Relaxed surfaces of As9FeCo5W3Ti3CaNa2 (Cm)

Miller indices refer to the conventional cell with roughly a = 20.3 Å, b = 3.9 Å, c = 10.4 Å, beta = 90.0°. A slab's termination, or an adsorbate's site, needn't be the most stable one. Unless it was free, the lattice is the bulk crystal's, which may come from another functional.

A (001) slab (9 As, 1 Ca, 5 Co, 1 Fe, 2 Na, 3 Ti and 3 W atoms), relaxed in r2SCAN with the first 9 atoms held:
24
Lattice="3.9139 0 0 -1.957 10.1542 0 0 0 23.3786" pbc="T T F"
Ti 0 0.004 10.682
Ti 1.957 3.388 10.68
Ti 0 6.765 10.695
Co 0 2.253 11.847
Co 1.957 5.645 11.81
Co 0 9.029 11.77
As 1.957 1.122 12.47
As 0 4.514 12.474
As 1.957 7.908 12.457
Na 1.957 1.189 7.626
Na 0 4.479 7.617
Ca 1.957 7.875 7.669
As 0.001 2.262 9.424
As 1.957 5.634 9.393
As 0 9.036 9.36
W -0.001 2.255 14.175
W 1.956 5.647 14.173
W -0.001 9.017 14.152
Co 1.955 1.136 14.827
Co -0.002 4.507 14.835
Fe 1.955 7.887 14.812
As 1.955 3.385 15.826
As -0.002 6.776 15.79
As 1.955 10.142 15.795

A (010) slab (54 As, 6 Ca, 30 Co, 6 Fe, 12 Na, 18 Ti and 18 W atoms), relaxed in r2SCAN:
144
Lattice="10.4233 0 0 0.0068 20.3083 0 0 0 24.8048" pbc="T T F"
As 4.105 4.69 7.207
As 4.11 11.463 7.245
As 4.176 18.272 7.18
As 9.949 6.674 7.327
Na 2.138 9.118 7.338
Na 2.132 16.086 7.299
As 9.96 20.239 7.322
As 7.035 2.232 7.41
As 7.036 8.975 7.392
As 10.024 13.437 7.362
As 7.048 15.753 7.371
Ti 5.519 0.015 7.545
Ca 2.098 2.56 7.451
Fe 9.411 2.209 7.626
Ti 5.49 6.767 7.594
Co 9.387 8.96 7.644
Co 6.399 11.299 7.637
W 8.7 11.272 7.639
Ti 5.495 13.544 7.565
Co 9.399 15.753 7.625
W 8.71 18.035 7.622
Co 6.433 18.084 7.634
Co 6.386 4.529 7.665
W 8.695 4.483 7.651
Ca 2.078 12.418 9.177
Na 2.088 19.132 9.208
As 3.924 1.157 9.31
Na 2.067 5.753 9.271
As 3.96 14.692 9.315
Ti 5.295 3.379 9.417
As 3.999 7.897 9.363
As 0.012 10.102 9.449
Ti 5.279 10.127 9.371
Ti 5.298 16.897 9.365
As 10.425 16.875 9.426
Co 6.306 1.109 9.509
W 8.69 1.128 9.482
As 0.013 3.332 9.468
Co 9.4 5.562 9.529
Co 6.379 7.872 9.522
W 8.714 7.859 9.493
Fe 9.368 12.334 9.511
As 7.03 12.4 9.539
Co 6.346 14.642 9.495
W 8.709 14.617 9.467
Co 9.4 19.124 9.517
As 7.051 19.191 9.532
As 7.042 5.638 9.561
As 3.915 11.276 11.33
As 3.998 18.047 11.317
Ti 5.194 0.008 11.427
Ca 2.085 2.222 11.437
As 6.998 2.255 11.439
Fe 9.378 2.263 11.433
As 3.949 4.512 11.367
As 10.416 6.736 11.435
Ti 5.194 6.774 11.445
Na 2.115 8.916 11.433
As 7.017 9.037 11.433
Co 9.414 9.003 11.429
Co 6.3 11.275 11.437
As 0.008 13.504 11.4
Ti 5.201 13.549 11.405
Na 2.115 15.811 11.396
As 7.024 15.802 11.411
Co 9.417 15.778 11.4
W 8.736 18.027 11.449
Co 6.385 18.055 11.43
As 10.417 20.298 11.416
Co 6.339 4.509 11.464
W 8.72 4.474 11.478
W 8.706 11.261 11.459
W 8.703 1.107 13.345
W 8.723 14.628 13.327
Co 6.342 14.663 13.341
Co 6.297 1.121 13.368
As 0.005 3.349 13.405
Ti 5.197 3.395 13.4
As 7.02 5.648 13.394
Co 9.414 5.624 13.405
Na 2.112 5.656 13.409
Co 6.381 7.901 13.375
W 8.733 7.872 13.355
As 10.413 10.143 13.388
Ti 5.197 10.163 13.378
Ca 2.088 12.376 13.367
As 7.002 12.409 13.366
Fe 9.381 12.417 13.372
As 3.952 14.666 13.438
Ti 5.198 16.928 13.36
As 10.42 16.891 13.37
Na 2.118 19.07 13.372
As 7.021 19.191 13.371
Co 9.417 19.158 13.375
As 3.911 1.122 13.475
As 3.994 7.893 13.488
As 7.045 15.792 15.243
As 7.026 2.246 15.265
Fe 9.365 2.18 15.294
Co 6.343 4.488 15.31
W 8.705 4.462 15.338
As 7.048 9.037 15.272
Co 9.397 8.97 15.288
Co 6.309 11.263 15.296
W 8.694 11.283 15.323
As 0.016 13.486 15.337
Co 9.403 15.716 15.276
Co 6.383 18.026 15.283
W 8.717 18.013 15.312
Ti 5.294 6.743 15.44
As 10.421 6.721 15.379
Ti 5.298 13.533 15.388
As 4.002 18.052 15.442
As 0.015 20.256 15.356
Ti 5.283 20.281 15.434
As 3.956 4.538 15.49
As 3.928 11.311 15.495
Na 2.07 15.907 15.534
Ca 2.075 2.264 15.628
Na 2.085 8.977 15.597
Co 6.39 14.683 17.14
Co 6.396 1.145 17.168
W 8.697 1.117 17.166
Ti 5.491 3.39 17.24
Co 9.395 5.599 17.18
Co 6.43 7.93 17.171
W 8.706 7.881 17.183
Fe 9.415 12.364 17.179
W 8.698 14.637 17.154
Ti 5.493 16.921 17.211
Co 9.39 19.114 17.161
Ti 5.522 10.169 17.26
As 10.021 3.282 17.443
As 7.044 5.599 17.433
As 7.038 12.386 17.395
Ca 2.101 12.714 17.354
As 7.039 19.129 17.413
Na 2.128 5.932 17.506
As 9.957 10.085 17.482
As 9.953 16.828 17.478
Na 2.141 19.272 17.466
As 4.107 1.308 17.559
As 4.172 8.118 17.625
As 4.108 14.844 17.598

A (001) slab (18 As, 2 Ca, 10 Co, 2 Fe, 4 Na, 6 Ti and 6 W atoms), relaxed in r2SCAN with the first 30 atoms held:
48
Lattice="7.8279 0 0 -1.957 10.1542 0 0 0 25.472" pbc="T T F"
Ti 0 0.004 10.682
Ti 3.914 0.004 10.682
Ti 1.957 3.388 10.68
Ti 5.871 3.388 10.68
Ti 0 6.765 10.695
Ti 3.914 6.765 10.695
Co 0 2.253 11.847
Co 3.914 2.253 11.847
Co 1.957 5.645 11.81
Co 5.871 5.645 11.81
Co 0 9.029 11.77
Co 3.914 9.029 11.77
As 1.957 1.122 12.47
As 5.871 1.122 12.47
As 0 4.514 12.474
As 3.914 4.514 12.474
As 1.957 7.908 12.457
As 5.871 7.908 12.457
W 0 9.01 14.144
W 3.914 9.01 14.144
W 0 2.258 14.168
W 3.914 2.258 14.168
W 1.957 5.655 14.163
W 5.871 5.655 14.163
Co 1.957 1.135 14.83
Co 5.871 1.135 14.83
Co 0 4.52 14.837
Co 3.914 4.52 14.837
Fe 1.957 7.883 14.81
Fe 5.871 7.883 14.81
Na 5.877 1.189 7.894
Na 3.765 4.487 7.875
Ca 5.959 7.894 7.95
As 3.859 2.23 9.442
As 0.047 2.294 9.44
As 5.908 5.578 9.392
As 1.893 5.682 9.428
As 3.856 8.987 9.37
As 0.076 9.074 9.39
As 3.915 0.005 15.828
As 3.951 6.748 15.845
As 1.951 3.411 15.871
As 5.85 3.37 15.867
As -0.005 6.784 15.857
As 5.859 10.143 15.86
Ca 2.085 7.88 17.599
Na 1.918 1.158 17.699
Na -0.199 4.536 17.724

A (10-1) slab (27 As, 3 Ca, 15 Co, 3 Fe, 6 Na, 9 Ti and 9 W atoms), relaxed in r2SCAN with the first 46 atoms held:
72
Lattice="3.9139 0 0 0 22.8239 0 0 0 32.2962" pbc="T T F"
Co 1.957 22.287 12.147
Ti 0 8.388 12.23
Co 0 5.864 12.256
As 1.957 19.807 12.255
Ca 1.957 14.862 12.47
As 0 3.555 12.714
As 1.957 9.953 12.809
W 0 21.59 13.248
Co 0 19.273 13.686
Co 1.957 2.871 13.836
Ti 1.957 5.377 13.759
As 0 16.795 13.799
Na 0 11.773 14.031
As 1.957 0.553 14.24
As 0 6.965 14.383
W 1.957 18.571 14.805
Fe 1.957 16.293 15.246
Ti 0 2.364 15.32
As 1.957 13.802 15.35
Co 0 22.655 15.311
Na 1.957 8.874 15.512
As 0 20.357 15.785
As 1.957 3.96 15.965
W 0 15.594 16.353
Co 0 13.254 16.784
As 0 10.774 16.892
Co 1.957 19.654 16.893
Ti 1.957 22.178 16.867
Ca 0 5.828 17.107
As 0 0.919 17.446
As 1.957 17.345 17.351
W 1.957 12.557 17.886
Co 1.957 10.239 18.324
As 1.957 7.761 18.436
Ti 0 19.167 18.396
Co 0 16.662 18.473
Na 1.957 2.739 18.668
As 0 14.343 18.877
As 1.957 20.755 19.021
W 0 9.537 19.442
Fe 0 7.26 19.883
Co 1.957 13.622 19.948
As 0 4.768 19.987
Ti 1.957 16.155 19.957
Na 0 22.664 20.149
As 1.957 11.324 20.423
Co 0 8.457 7.62
As 0 6.125 7.703
W 1.957 7.837 8.71
Co 1.957 5.481 9.037
As 1.957 3.053 9.268
As 0 9.688 9.594
W 0 4.801 10.158
Fe 0 2.492 10.593
Co 1.957 8.873 10.747
As 0 0.052 10.785
Ti 1.957 11.445 10.797
As 1.957 6.564 11.167
As 0 12.996 11.255
W 1.957 1.798 11.723
As 0 17.755 20.624
W 1.957 6.392 20.844
Co 0 10.59 21.508
Ti 0 13.05 21.543
Ca 1.957 19.582 21.61
As 0 8.159 22.006
As 1.957 14.653 22.131
Co 1.957 7.53 22.926
Ti 1.957 9.949 22.851
Na 0 16.461 23.19
As 0 11.372 23.767
Na 1.957 13.168 24.596

A (101) slab (27 As, 3 Ca, 15 Co, 3 Fe, 6 Na, 9 Ti and 9 W atoms), relaxed in r2SCAN with the first 48 atoms held:
72
Lattice="3.9139 0 0 0 22.8301 0 0 0 32.7629" pbc="T T F"
As 0 10.326 11.928
Co 1.957 11.636 11.854
Na 1.957 21.561 12.146
W 0 7.546 12.406
Co 1.957 6.245 12.481
As 1.957 18.736 12.845
As 0 4.76 12.873
Ti 1.957 16.166 12.911
Co 0 14.665 13.363
As 1.957 13.355 13.462
Ca 0 1.803 13.69
Co 0 9.253 14.033
W 1.957 10.571 13.952
As 1.957 7.779 14.433
As 0 21.757 14.355
Ti 0 19.178 14.454
As 0 16.345 15.012
Co 1.957 17.636 14.974
Na 1.957 4.872 15.29
Fe 1.957 12.257 15.544
W 0 13.565 15.467
As 1.957 1.964 15.874
As 0 10.79 15.981
Ti 1.957 22.176 16.009
Co 0 20.67 16.49
As 1.957 19.361 16.564
Na 0 7.765 16.782
W 1.957 16.58 17.041
Co 0 15.28 17.117
Ti 0 2.37 17.547
As 0 4.94 17.481
As 1.957 13.795 17.509
Co 1.957 0.869 17.999
As 0 22.389 18.098
Ca 1.957 10.837 18.326
W 0 19.605 18.588
Co 1.957 18.287 18.669
As 1.957 7.961 18.991
Ti 1.957 5.382 19.09
As 0 16.813 19.069
As 1.957 2.549 19.648
Co 0 3.839 19.61
Na 0 13.906 19.926
W 1.957 22.599 20.103
Fe 0 21.292 20.18
As 0 10.998 20.51
Ti 0 8.38 20.645
As 1.957 19.824 20.617
Na 0 12.253 7.612
As 0 9.552 8.188
Ca 1.957 15.461 9.184
Ti 1.957 10.078 9.679
As 1.957 12.697 9.695
Co 0 8.619 10.344
As 1.957 7.388 10.487
Na 0 18.581 10.759
As 0 15.75 11.222
Ti 0 13.094 11.408
Co 1.957 6.853 21.103
As 0 5.551 21.202
W 0 2.776 21.684
Co 1.957 1.477 21.756
As 0 0.031 22.061
Ti 1.957 11.073 22.251
Co 0 9.829 22.633
As 1.957 8.511 22.731
W 1.957 5.758 23.212
Co 0 4.47 23.316
As 1.957 3.011 23.68
W 0 8.807 24.691
Fe 1.957 7.501 24.763
As 0 6.169 25.144
